Relaxed structures from a DFT study of F on O's site next to a vacancy of Si in HfSiO4 (I41/amd)

They can include metastable forms, forms that only their symmetry keeps from distorting, and reference structures, such as a clean host or a free molecule. Many lattices were held, and may come from another functional. Learned potentials proposed many of the starting structures, and made any amorphous part.

A supercell with the defect (1 F, 16 Hf, 63 O and 15 Si atoms, charge -3), relaxed in r2SCAN:
95
Lattice="-6.5812 -6.5812 -5.9708 -6.5812 6.5812 5.9708 -6.5812 6.5812 -5.9708" pbc="T T T"
O -13.144 0.417 -10.758
Si -13.168 1.651 -9.716
O -11.949 1.641 -8.63
O -14.36 1.686 -8.619
Hf -9.872 1.643 -8.212
O -9.871 -2.812 -7.805
O -9.872 -0.412 -7.767
O -16.453 3.723 -7.797
O -9.872 3.706 -7.766
O -13.155 3.722 -7.138
Si -9.872 -1.637 -6.699
Hf -13.183 1.653 -6.721
Si -16.453 4.925 -6.72
Si -9.872 4.934 -6.694
O -11.087 1.649 -6.302
O -8.657 1.649 -6.302
O -11.087 -1.638 -5.626
O -8.657 -1.638 -5.625
O -17.673 4.945 -5.648
O -15.233 4.945 -5.648
O -11.097 4.938 -5.638
O -8.647 4.938 -5.638
Hf -6.585 -1.656 -5.224
Si -9.872 1.666 -5.217
Hf -13.154 4.953 -5.223
Hf -6.59 4.952 -5.223
O -6.562 -3.7 -4.79
O -13.136 0.426 -4.827
O -6.608 0.426 -4.828
O -13.142 2.866 -4.829
O -6.602 2.866 -4.83
O -13.181 6.999 -4.788
O -9.873 0.43 -4.16
O -9.872 2.869 -4.147
O -16.454 7.001 -4.142
O -9.873 6.975 -3.964
Si -13.15 1.647 -3.75
Si -6.595 1.647 -3.75
Hf -9.872 -1.623 -3.701
Hf -16.453 4.895 -3.737
Hf -9.872 5.068 -3.703
Si -13.158 8.232 -3.746
O -7.794 -1.639 -3.312
O -5.372 -1.64 -3.308
O -14.381 4.939 -3.316
O -11.96 4.933 -3.31
O -7.784 4.932 -3.31
O -5.362 4.938 -3.315
O -14.372 1.644 -2.719
O -11.926 1.645 -2.689
O -7.819 1.644 -2.69
O -5.373 1.645 -2.72
O -14.377 8.222 -2.66
O -11.966 8.268 -2.649
Hf -9.872 8.141 -2.359
Si -6.583 -1.644 -2.236
Hf -9.872 1.67 -2.224
Si -13.168 4.942 -2.24
Si -6.576 4.942 -2.24
Hf -3.291 1.647 -1.883
O -3.291 -0.473 -1.832
O -9.872 -0.432 -1.823
O -9.872 3.716 -1.802
O -9.871 6.143 -1.693
O -6.599 -0.443 -1.159
O -13.161 3.744 -1.158
O -6.585 3.745 -1.158
O -13.162 6.159 -1.17
O -6.582 6.159 -1.169
O -13.171 10.303 -1.167
Hf -13.266 1.649 -0.778
Hf -6.479 1.649 -0.778
Hf -13.143 8.234 -0.751
Si -9.872 4.891 -0.698
O -4.602 1.662 -0.393
O -1.981 1.656 -0.392
O -11.087 1.646 -0.324
O -8.657 1.647 -0.324
O -11.102 8.22 -0.319
O -8.642 8.22 -0.319
O -11.096 4.876 0.36
O -8.648 4.876 0.361
Si -9.872 1.639 0.743
Hf -6.578 4.925 0.747
Si -9.873 8.216 0.758
O -6.602 2.882 1.181
O -9.872 2.848 1.843
O -9.873 6.952 1.76
O -9.873 9.475 1.769
F -3.29 2.966 1.892
Hf -9.872 4.961 2.258
O -7.791 4.942 2.663
O -5.368 4.943 2.659
Si -6.58 4.938 3.735
O -6.563 6.138 4.812

A supercell with the defect (1 F, 16 Hf, 63 O and 15 Si atoms, charge -3), relaxed in HSE06:
95
Lattice="-6.5812 -6.5812 -5.9708 -6.5812 6.5812 5.9708 -6.5812 6.5812 -5.9708" pbc="T T T"
O -13.147 0.42 -10.761
Si -13.169 1.65 -9.716
O -11.952 1.642 -8.629
O -14.358 1.682 -8.617
Hf -9.872 1.643 -8.213
O -9.872 -2.81 -7.806
O -9.872 -0.415 -7.769
O -16.453 3.729 -7.795
O -9.872 3.71 -7.768
O -13.156 3.725 -7.136
Si -9.872 -1.636 -6.699
Hf -13.183 1.653 -6.722
Si -16.453 4.927 -6.718
Si -9.873 4.933 -6.693
O -11.084 1.649 -6.305
O -8.66 1.648 -6.305
O -11.085 -1.638 -5.624
O -8.659 -1.639 -5.624
O -17.671 4.948 -5.646
O -15.236 4.948 -5.646
O -11.094 4.939 -5.636
O -8.65 4.939 -5.636
Hf -6.586 -1.658 -5.224
Si -9.872 1.663 -5.218
Hf -13.153 4.953 -5.223
Hf -6.592 4.954 -5.224
O -6.567 -3.702 -4.791
O -13.134 0.428 -4.832
O -6.61 0.428 -4.831
O -13.14 2.864 -4.833
O -6.604 2.864 -4.833
O -13.179 7 -4.789
O -9.872 0.43 -4.159
O -9.872 2.862 -4.145
O -16.453 7.005 -4.14
O -9.872 6.968 -3.949
Si -13.145 1.646 -3.754
Si -6.6 1.646 -3.753
Hf -9.872 -1.622 -3.698
Hf -16.453 4.892 -3.738
Hf -9.872 5.068 -3.7
Si -13.156 8.231 -3.745
O -7.792 -1.638 -3.313
O -5.375 -1.64 -3.31
O -14.379 4.938 -3.318
O -11.963 4.934 -3.312
O -7.781 4.935 -3.312
O -5.365 4.938 -3.318
O -14.362 1.645 -2.72
O -11.924 1.644 -2.69
O -7.82 1.643 -2.69
O -5.382 1.645 -2.72
O -14.373 8.223 -2.658
O -11.968 8.263 -2.645
Hf -9.872 8.135 -2.356
Si -6.583 -1.644 -2.236
Hf -9.872 1.671 -2.223
Si -13.169 4.943 -2.24
Si -6.575 4.943 -2.241
Hf -3.291 1.648 -1.876
O -3.291 -0.474 -1.831
O -9.872 -0.433 -1.824
O -9.872 3.717 -1.801
O -9.873 6.137 -1.691
O -6.597 -0.446 -1.156
O -13.161 3.747 -1.157
O -6.583 3.747 -1.157
O -13.163 6.157 -1.167
O -6.582 6.157 -1.168
O -13.17 10.306 -1.165
Hf -13.268 1.649 -0.783
Hf -6.476 1.649 -0.783
Hf -13.142 8.234 -0.751
Si -9.872 4.888 -0.694
O -4.605 1.659 -0.406
O -1.977 1.661 -0.406
O -11.084 1.648 -0.326
O -8.66 1.648 -0.326
O -11.101 8.218 -0.32
O -8.644 8.218 -0.32
O -11.095 4.875 0.365
O -8.65 4.875 0.365
Si -9.872 1.64 0.743
Hf -6.577 4.923 0.747
Si -9.872 8.216 0.758
O -6.596 2.879 1.18
O -9.872 2.846 1.845
O -9.872 6.953 1.76
O -9.872 9.476 1.766
F -3.291 2.968 1.901
Hf -9.872 4.964 2.258
O -7.788 4.941 2.661
O -5.371 4.943 2.658
Si -6.581 4.937 3.735
O -6.567 6.135 4.814

A supercell with the defect (1 F, 16 Hf, 63 O and 15 Si atoms, charge -3), relaxed in PBEsol:
95
Lattice="-6.5812 -6.5812 -5.9708 -6.5812 6.5812 5.9708 -6.5812 6.5812 -5.9708" pbc="T T T"
O -13.143 0.416 -10.769
Si -13.168 1.65 -9.716
O -11.947 1.64 -8.62
O -14.362 1.687 -8.61
Hf -9.872 1.643 -8.213
O -9.872 -2.815 -7.816
O -9.872 -0.411 -7.78
O -16.453 3.716 -7.809
O -9.873 3.705 -7.776
O -13.153 3.721 -7.127
Si -9.872 -1.637 -6.701
Hf -13.182 1.653 -6.72
Si -16.454 4.922 -6.722
Si -9.873 4.934 -6.694
O -11.089 1.649 -6.311
O -8.655 1.649 -6.311
O -11.089 -1.637 -5.618
O -8.655 -1.637 -5.618
O -17.676 4.944 -5.641
O -15.231 4.943 -5.641
O -11.099 4.939 -5.628
O -8.646 4.939 -5.628
Hf -6.585 -1.655 -5.224
Si -9.872 1.667 -5.215
Hf -13.155 4.951 -5.223
Hf -6.59 4.952 -5.223
O -6.561 -3.698 -4.8
O -13.139 0.424 -4.835
O -6.605 0.424 -4.835
O -13.144 2.868 -4.836
O -6.6 2.868 -4.836
O -13.183 6.997 -4.798
O -9.872 0.428 -4.149
O -9.872 2.873 -4.136
O -16.454 7 -4.135
O -9.873 6.983 -3.967
Hf -9.872 -1.629 -3.705
Si -13.152 1.647 -3.747
Si -6.592 1.647 -3.747
Hf -16.453 4.897 -3.739
Hf -9.872 5.074 -3.704
Si -13.158 8.231 -3.745
O -7.797 -1.64 -3.322
O -5.37 -1.641 -3.318
O -14.384 4.94 -3.326
O -11.958 4.934 -3.319
O -7.787 4.935 -3.32
O -5.361 4.94 -3.326
O -14.379 1.644 -2.708
O -11.926 1.643 -2.678
O -7.818 1.643 -2.678
O -5.365 1.645 -2.708
O -14.379 8.221 -2.649
O -11.964 8.268 -2.639
Hf -9.872 8.142 -2.355
Si -6.583 -1.643 -2.235
Hf -9.872 1.668 -2.225
Si -13.169 4.943 -2.24
Si -6.576 4.943 -2.241
Hf -3.291 1.648 -1.885
O -3.291 -0.47 -1.841
O -9.872 -0.432 -1.834
O -9.872 3.715 -1.814
O -9.873 6.146 -1.703
O -13.163 6.161 -1.159
O -6.582 6.161 -1.159
O -13.173 10.302 -1.156
O -6.598 -0.44 -1.149
O -13.162 3.741 -1.149
O -6.582 3.741 -1.149
Hf -13.27 1.649 -0.775
Hf -6.474 1.649 -0.775
Si -9.872 4.889 -0.699
Hf -13.144 8.234 -0.749
O -4.594 1.659 -0.387
O -1.987 1.66 -0.387
O -11.091 1.648 -0.335
O -8.653 1.648 -0.335
O -11.103 8.219 -0.329
O -8.641 8.219 -0.329
O -11.099 4.876 0.369
O -8.646 4.876 0.369
Si -9.872 1.64 0.74
Hf -6.579 4.926 0.746
Si -9.872 8.215 0.759
O -6.601 2.883 1.171
O -9.872 6.949 1.771
O -9.872 9.478 1.778
O -9.873 2.851 1.851
F -3.291 2.96 1.884
Hf -9.872 4.959 2.257
O -5.367 4.941 2.649
O -7.794 4.94 2.653
Si -6.581 4.938 3.735
O -6.566 6.141 4.822

A supercell with the defect (1 F, 16 Hf, 63 O and 15 Si atoms, charge -3), relaxed in RPBE:
95
Lattice="-6.5812 -6.5812 -5.9708 -6.5812 6.5812 5.9708 -6.5812 6.5812 -5.9708" pbc="T T T"
O -13.138 0.412 -10.757
Si -13.164 1.652 -9.716
O -11.942 1.639 -8.628
O -14.365 1.692 -8.624
Hf -9.872 1.643 -8.213
O -9.872 -2.818 -7.805
O -9.872 -0.406 -7.771
O -16.453 3.707 -7.812
O -9.872 3.701 -7.767
O -13.15 3.717 -7.137
Si -9.872 -1.633 -6.703
Hf -13.185 1.654 -6.718
Si -16.454 4.914 -6.729
Si -9.872 4.932 -6.695
O -11.094 1.649 -6.298
O -8.65 1.649 -6.298
O -17.679 4.937 -5.657
O -15.228 4.937 -5.656
O -11.093 -1.634 -5.63
O -8.651 -1.634 -5.63
O -11.103 4.939 -5.64
O -8.642 4.939 -5.64
Hf -6.584 -1.653 -5.225
Si -9.872 1.668 -5.215
Hf -13.156 4.95 -5.223
Hf -6.589 4.951 -5.223
O -6.553 -3.693 -4.79
O -13.146 0.421 -4.82
O -6.597 0.421 -4.82
O -13.153 2.872 -4.821
O -6.591 2.872 -4.82
O -13.188 6.993 -4.786
O -9.872 0.425 -4.158
O -9.872 2.88 -4.147
O -16.453 6.994 -4.147
O -9.873 6.985 -3.999
Hf -9.872 -1.631 -3.71
Si -13.162 1.647 -3.74
Si -6.582 1.647 -3.74
Hf -16.453 4.892 -3.743
Hf -9.872 5.075 -3.71
Si -13.161 8.233 -3.745
O -7.799 -1.642 -3.313
O -5.365 -1.638 -3.307
O -14.388 4.942 -3.316
O -11.954 4.933 -3.311
O -7.79 4.934 -3.311
O -5.356 4.941 -3.316
O -14.392 1.643 -2.705
O -11.927 1.644 -2.686
O -7.816 1.644 -2.686
O -5.351 1.644 -2.705
O -14.383 8.22 -2.657
O -11.961 8.273 -2.652
Hf -9.872 8.139 -2.375
Si -6.582 -1.643 -2.236
Hf -9.872 1.668 -2.226
Si -13.169 4.943 -2.241
Si -6.576 4.943 -2.241
O -3.291 -0.466 -1.83
O -9.872 -0.432 -1.826
Hf -3.291 1.648 -1.845
O -9.872 3.713 -1.808
O -9.873 6.152 -1.704
O -6.6 -0.436 -1.158
O -13.164 3.738 -1.16
O -6.58 3.738 -1.16
O -13.161 6.166 -1.169
O -6.584 6.166 -1.169
O -13.176 10.298 -1.166
Hf -13.27 1.649 -0.77
Hf -6.474 1.649 -0.77
Si -9.872 4.893 -0.704
Hf -13.14 8.235 -0.747
O -11.095 1.646 -0.327
O -8.649 1.646 -0.327
O -4.596 1.659 -0.343
O -1.986 1.66 -0.344
O -11.105 8.222 -0.323
O -8.639 8.222 -0.323
O -11.103 4.877 0.354
O -8.642 4.877 0.353
Si -9.872 1.639 0.739
Hf -6.58 4.928 0.746
Si -9.872 8.216 0.757
O -6.609 2.888 1.181
O -9.872 2.855 1.839
F -3.291 2.958 1.844
O -9.872 6.946 1.757
O -9.871 9.479 1.77
Hf -9.872 4.963 2.254
O -7.798 4.942 2.663
O -5.364 4.939 2.658
Si -6.581 4.938 3.735
O -6.564 6.145 4.812
